Relaxed point defects in PbBeZn5In8Se20 (I-4)

Each is one defect in a periodic cell, named by the atoms that it adds and removes. Nearby atoms may have rearranged, and its site needn't be the most stable one. Unless it was free, the lattice is the bulk crystal's, which may come from another functional.

One interstitial Ag atom (AgBe2In16Pb2Se40Zn10, net moment 1 μB), relaxed in r2SCAN+rVV10 with the lattice free:
71
Lattice="-0.01 0.0007 -11.5108 -12.7424 -0.0023 -0.0111 -12.7501 12.7397 -11.5227" pbc="T T T"
Se -14.858 12.303 -21.462
In -14.04 10.202 -20.102
Se -19.577 8.578 -18.998
Se -21.085 12.083 -18.947
Se -16.08 9.345 -18.763
Se -12.041 11.093 -18.693
Zn -20.279 10.348 -17.472
In -16.526 11.489 -17.354
In -11.524 8.938 -17.3
Zn -15.174 7.645 -17.222
Se -22.12 9.61 -15.971
Se -8.471 5.641 -15.862
Se -14.396 12.019 -15.911
Se -18.566 10.977 -15.798
Se -13.428 8.373 -15.687
Se -16.869 6.835 -15.626
Zn -12.848 6.329 -14.488
In -22.938 11.575 -14.467
In -17.692 8.964 -14.423
In -7.599 3.723 -14.332
Ag -8.887 7.675 -14.279
Se -13.192 2.106 -13.134
Se -14.752 5.627 -13.115
Se -12.264 10.646 -13.134
Se -20.857 12.222 -13.067
Se -9.709 2.969 -13.022
Se -11.007 7.016 -12.966
Se -15.699 9.781 -12.987
Se -5.644 4.698 -12.919
Se -19.584 8.124 -12.788
Zn -13.996 3.91 -11.591
In -15.302 7.619 -11.576
Zn -8.807 1.274 -11.485
In -5.088 2.569 -11.479
In -10.143 5.043 -11.522
Be -19.056 6.31 -11.492
Zn -11.509 8.901 -11.522
Zn -16.643 11.493 -11.501
In -20.351 10.259 -11.43
Se -15.691 3.001 -10.071
Se -8.021 5.669 -10.142
Se -17.409 7.04 -10.126
Se -9.752 9.727 -10.051
Se -10.625 0.445 -9.97
Se -7.081 1.994 -9.959
Se -12.211 4.568 -10.01
Se -13.285 8.158 -9.995
Se -18.348 10.807 -9.934
Zn -6.337 0.048 -8.661
In -16.517 5.043 -8.706
In -8.908 7.666 -8.71
In -11.495 2.516 -8.597
Se -4.347 0.705 -7.386
Se -5.856 4.171 -7.418
Se -9.418 3.377 -7.325
Se -14.49 5.837 -7.284
Se -10.967 6.903 -7.315
Se -13.475 1.651 -7.16
In -8.917 1.287 -5.851
Pb -18.986 6.399 -5.855
Be -12.739 0.005 -5.783
Zn -5.07 2.443 -5.849
Zn -10.378 5.04 -5.8
In -14.022 3.792 -5.74
Se -11.072 0.769 -4.428
Se -6.868 1.708 -4.291
Se -3.388 3.329 -4.279
Se -12.049 4.368 -4.188
In -2.541 1.265 -2.966
Se -4.58 0.537 -1.539
Pb -12.737 0.009 -0.026
